Relaxed structures: P-6m2 InSe(0001) on Fmmm Cs2P3(111)

8 cells of InSe(0001) on 2 of Cs2P3(111), with [10-10] along [1-10]; the film is strained by +2.6% and −2.0% in the plane and −0.1% along its normal. The learned potential PET-MAD placed the film on the substrate, for up to three pairs of terminations. DFT then relaxed up to 6 Å on each side of the interface, with the rest of the substrate held and the rest of the film rigid, and the same atoms of each slab alone.

The interface (32 Cs, 64 In, 48 P and 64 Se atoms), relaxed in r2SCAN+rVV10:
208
Lattice="6.8602 0 0 -0.3927 16.4634 0 0 0 71.68" pbc="T T F"
Cs 3.482 2.453 7.744
Cs -0.145 10.684 7.744
P 0 1.278 7.893
P 3.234 9.509 7.893
Cs 5.48 6.579 8.137
Cs 1.854 14.811 8.137
P -0.024 3.247 8.722
P 2.003 7.982 8.735
P 3.21 11.478 8.722
P 5.237 16.213 8.735
P 4.328 0.212 10.379
P 5.599 3.701 10.425
P 0.702 8.443 10.379
P 1.972 11.933 10.425
Cs 2.172 5.139 11.149
Cs 5.406 13.371 11.149
P 4.324 2.178 11.247
P 0.697 10.41 11.247
Cs 0.839 0.955 11.398
Cs 4.072 9.187 11.398
Cs 0.36 7.944 14.005
Cs 3.594 16.175 14.005
P 3.72 6.709 14.129
P 0.093 14.94 14.129
Cs 5.878 3.72 14.242
Cs 2.252 11.951 14.242
P 2.448 5.161 14.901
P 5.682 13.393 14.901
P 0.486 0.426 15.02
P 3.72 8.658 15.02
P 1.177 5.589 16.577
P 4.411 13.82 16.577
P 6.075 0.853 16.696
P 2.448 9.085 16.696
Cs 2.645 2.295 17.356
Cs 5.878 10.527 17.356
P 1.177 7.538 17.468
P 4.411 15.769 17.468
Cs 4.537 6.303 17.592
Cs 0.91 14.534 17.592
Cs 0.753 5.094 20.233
Cs 3.986 13.326 20.233
P 4.112 3.859 20.357
P 0.486 12.091 20.357
Cs 6.271 0.87 20.47
Cs 2.645 9.102 20.47
P 2.841 2.312 21.129
P 6.075 10.544 21.129
P 4.112 5.809 21.248
P 0.486 14.04 21.248
P 1.57 2.739 22.805
P 4.804 10.971 22.805
P 2.841 6.236 22.924
P 6.075 14.467 22.924
Cs 6.271 7.677 23.584
Cs 2.645 15.909 23.584
P 1.57 4.688 23.697
P 4.804 12.92 23.697
Cs 4.929 3.454 23.82
Cs 1.303 11.685 23.82
P 4.617 0.995 26.547
Cs 1.248 2.221 26.47
Cs 4.341 10.398 26.457
P 0.852 9.172 26.629
Cs 6.34 14.468 26.705
Cs 3.022 6.216 26.762
P 2.971 15.897 27.359
P 4.631 2.943 27.469
P 6.441 7.634 27.464
P 0.83 11.146 27.476
P 1.69 16.355 29.034
P 3.31 3.386 29.114
P 5.141 8.122 29.12
P 6.352 11.633 29.095
Cs 2.809 13.05 29.84
Cs 5.508 0.608 30.007
P 2.111 1.82 29.956
Cs 6.561 4.785 30.041
P 5.128 10.095 29.961
Cs 1.642 8.888 30.137
Se 3.906 4.605 33.235
Se 0.348 10.781 33.216
Se 0.235 14.903 33.242
Se 3.985 0.476 33.298
Se 0.482 2.551 33.282
Se 0.436 6.648 33.294
Se 3.817 8.703 33.277
Se 3.725 12.821 33.352
In 2.828 2.543 34.515
In 6.148 8.727 34.526
In 6.091 12.815 34.541
In 6.312 0.453 34.564
In 6.196 4.574 34.574
In 2.776 6.631 34.558
In 2.63 10.717 34.565
In 2.534 14.871 34.57
In 6.339 0.458 37.343
In 2.857 2.522 37.32
In 6.235 4.58 37.35
In 2.759 6.632 37.34
In 6.138 8.695 37.325
In 2.663 10.749 37.341
In 6.044 12.806 37.332
In 2.56 14.866 37.348
Se 4.012 0.481 38.587
Se 0.533 2.539 38.587
Se 3.914 4.597 38.587
Se 0.435 6.655 38.587
Se 3.816 8.713 38.587
Se 0.337 10.771 38.587
Se 3.718 12.828 38.587
Se 0.239 14.886 38.587
Se 6.321 0.469 41.711
Se 2.842 2.527 41.711
Se 6.223 4.585 41.711
Se 2.744 6.643 41.711
Se 6.125 8.701 41.711
Se 2.646 10.759 41.711
Se 6.027 12.817 41.711
Se 2.548 14.875 41.711
In 1.78 0.451 42.968
In 5.162 2.509 42.968
In 1.682 4.567 42.968
In 5.063 6.625 42.968
In 1.584 8.683 42.968
In 4.965 10.741 42.968
In 1.486 12.799 42.968
In 4.867 14.856 42.968
In 1.78 0.451 45.759
In 5.161 2.509 45.759
In 1.681 4.567 45.759
In 5.062 6.625 45.759
In 1.583 8.682 45.759
In 4.964 10.74 45.759
In 1.485 12.798 45.759
In 4.866 14.856 45.759
Se 6.321 0.471 47.018
Se 2.842 2.529 47.018
Se 6.223 4.587 47.018
Se 2.744 6.644 47.018
Se 6.125 8.702 47.018
Se 2.646 10.76 47.018
Se 6.027 12.818 47.018
Se 2.547 14.876 47.018
Se 4.013 0.479 50.146
Se 0.533 2.537 50.146
Se 3.914 4.595 50.146
Se 0.435 6.652 50.146
Se 3.816 8.71 50.146
Se 0.337 10.768 50.146
Se 3.718 12.826 50.146
Se 0.239 14.884 50.146
In 6.333 0.459 51.404
In 2.854 2.517 51.404
In 6.235 4.575 51.404
In 2.756 6.633 51.404
In 6.137 8.691 51.404
In 2.658 10.749 51.404
In 6.039 12.807 51.404
In 2.56 14.865 51.404
In 6.333 0.46 54.195
In 2.854 2.518 54.195
In 6.235 4.576 54.195
In 2.756 6.634 54.195
In 6.137 8.692 54.195
In 2.658 10.75 54.195
In 6.039 12.808 54.195
In 2.559 14.866 54.195
Se 4.012 0.481 55.455
Se 0.533 2.539 55.455
Se 3.914 4.597 55.455
Se 0.435 6.655 55.455
Se 3.816 8.713 55.455
Se 0.337 10.771 55.455
Se 3.718 12.828 55.455
Se 0.239 14.886 55.455
Se 6.321 0.469 58.578
Se 2.842 2.527 58.578
Se 6.223 4.585 58.578
Se 2.744 6.643 58.578
Se 6.125 8.701 58.578
Se 2.646 10.759 58.578
Se 6.027 12.817 58.578
Se 2.548 14.875 58.578
In 1.78 0.451 59.836
In 5.162 2.509 59.836
In 1.682 4.567 59.836
In 5.063 6.625 59.836
In 1.584 8.683 59.836
In 4.965 10.741 59.836
In 1.486 12.799 59.836
In 4.867 14.856 59.836
In 1.788 0.444 62.631
In 5.169 2.502 62.631
In 1.69 4.56 62.631
In 5.071 6.618 62.631
In 1.592 8.675 62.631
In 4.973 10.733 62.631
In 1.494 12.791 62.631
In 4.875 14.849 62.631
Se 6.33 0.46 63.892
Se 2.85 2.518 63.892
Se 6.231 4.576 63.892
Se 2.752 6.634 63.892
Se 6.133 8.692 63.892
Se 2.654 10.75 63.892
Se 6.035 12.808 63.892
Se 2.556 14.866 63.892

The strained slab of P-6m2 InSe(0001) alone (64 In and 64 Se atoms), relaxed in r2SCAN+rVV10:
128
Lattice="6.8602 0 0 -0.3927 16.4634 0 0 0 44.8" pbc="T T F"
Se 4.019 0.48 7.09
Se 0.54 2.538 7.09
Se 3.921 4.596 7.09
Se 0.442 6.654 7.089
Se 3.821 8.714 7.09
Se 0.343 10.769 7.089
Se 3.724 12.827 7.09
Se 0.246 14.886 7.089
In 6.338 0.462 8.353
In 2.858 2.52 8.353
In 6.239 4.578 8.352
In 2.761 6.637 8.353
In 6.141 8.693 8.352
In 2.662 10.751 8.352
In 6.043 12.809 8.352
In 2.564 14.867 8.352
In 6.335 0.464 11.148
In 2.856 2.522 11.148
In 6.237 4.58 11.148
In 2.758 6.638 11.149
In 6.139 8.696 11.148
In 2.66 10.754 11.149
In 6.041 12.812 11.148
In 2.562 14.87 11.148
Se 4.014 0.484 12.406
Se 0.535 2.542 12.406
Se 3.916 4.6 12.406
Se 0.437 6.658 12.406
Se 3.818 8.716 12.406
Se 0.339 10.774 12.406
Se 3.72 12.832 12.406
Se 0.24 14.89 12.406
Se 6.323 0.473 15.53
Se 2.844 2.53 15.53
Se 6.225 4.588 15.53
Se 2.746 6.646 15.53
Se 6.127 8.704 15.53
Se 2.648 10.762 15.53
Se 6.029 12.82 15.53
Se 2.549 14.878 15.53
In 1.782 0.454 16.787
In 5.163 2.512 16.787
In 1.684 4.57 16.787
In 5.065 6.628 16.787
In 1.586 8.686 16.787
In 4.967 10.744 16.787
In 1.487 12.802 16.787
In 4.869 14.86 16.787
In 1.781 0.454 19.578
In 5.162 2.512 19.578
In 1.683 4.57 19.578
In 5.064 6.628 19.578
In 1.585 8.686 19.578
In 4.966 10.744 19.578
In 1.487 12.802 19.578
In 4.868 14.86 19.578
Se 6.323 0.474 20.837
Se 2.844 2.532 20.837
Se 6.225 4.59 20.837
Se 2.745 6.648 20.837
Se 6.126 8.706 20.837
Se 2.647 10.764 20.837
Se 6.028 12.822 20.837
Se 2.549 14.88 20.837
Se 4.014 0.482 23.964
Se 0.535 2.54 23.964
Se 3.916 4.598 23.964
Se 0.437 6.656 23.964
Se 3.818 8.714 23.964
Se 0.338 10.771 23.964
Se 3.72 12.829 23.964
Se 0.24 14.887 23.964
In 6.335 0.462 25.222
In 2.856 2.52 25.222
In 6.237 4.578 25.222
In 2.758 6.636 25.222
In 6.139 8.694 25.222
In 2.659 10.752 25.222
In 6.04 12.81 25.222
In 2.561 14.868 25.222
In 6.335 0.463 28.013
In 2.856 2.521 28.013
In 6.237 4.579 28.013
In 2.757 6.637 28.013
In 6.138 8.695 28.013
In 2.659 10.753 28.013
In 6.04 12.811 28.013
In 2.561 14.869 28.013
Se 4.014 0.484 29.274
Se 0.535 2.542 29.274
Se 3.916 4.6 29.274
Se 0.437 6.658 29.274
Se 3.818 8.716 29.274
Se 0.339 10.774 29.274
Se 3.72 12.832 29.274
Se 0.24 14.89 29.274
Se 6.323 0.473 32.397
Se 2.844 2.53 32.397
Se 6.225 4.588 32.397
Se 2.746 6.646 32.397
Se 6.127 8.704 32.397
Se 2.648 10.762 32.397
Se 6.029 12.82 32.397
Se 2.549 14.878 32.397
In 1.782 0.454 33.654
In 5.163 2.512 33.654
In 1.684 4.57 33.654
In 5.065 6.628 33.654
In 1.586 8.686 33.654
In 4.967 10.744 33.654
In 1.487 12.802 33.654
In 4.869 14.86 33.654
In 1.79 0.447 36.45
In 5.171 2.505 36.45
In 1.692 4.563 36.45
In 5.073 6.621 36.45
In 1.594 8.679 36.45
In 4.975 10.737 36.45
In 1.496 12.795 36.45
In 4.877 14.853 36.45
Se 6.331 0.464 37.711
Se 2.852 2.522 37.711
Se 6.233 4.58 37.711
Se 2.754 6.638 37.711
Se 6.135 8.695 37.711
Se 2.656 10.753 37.711
Se 6.037 12.811 37.711
Se 2.557 14.869 37.711
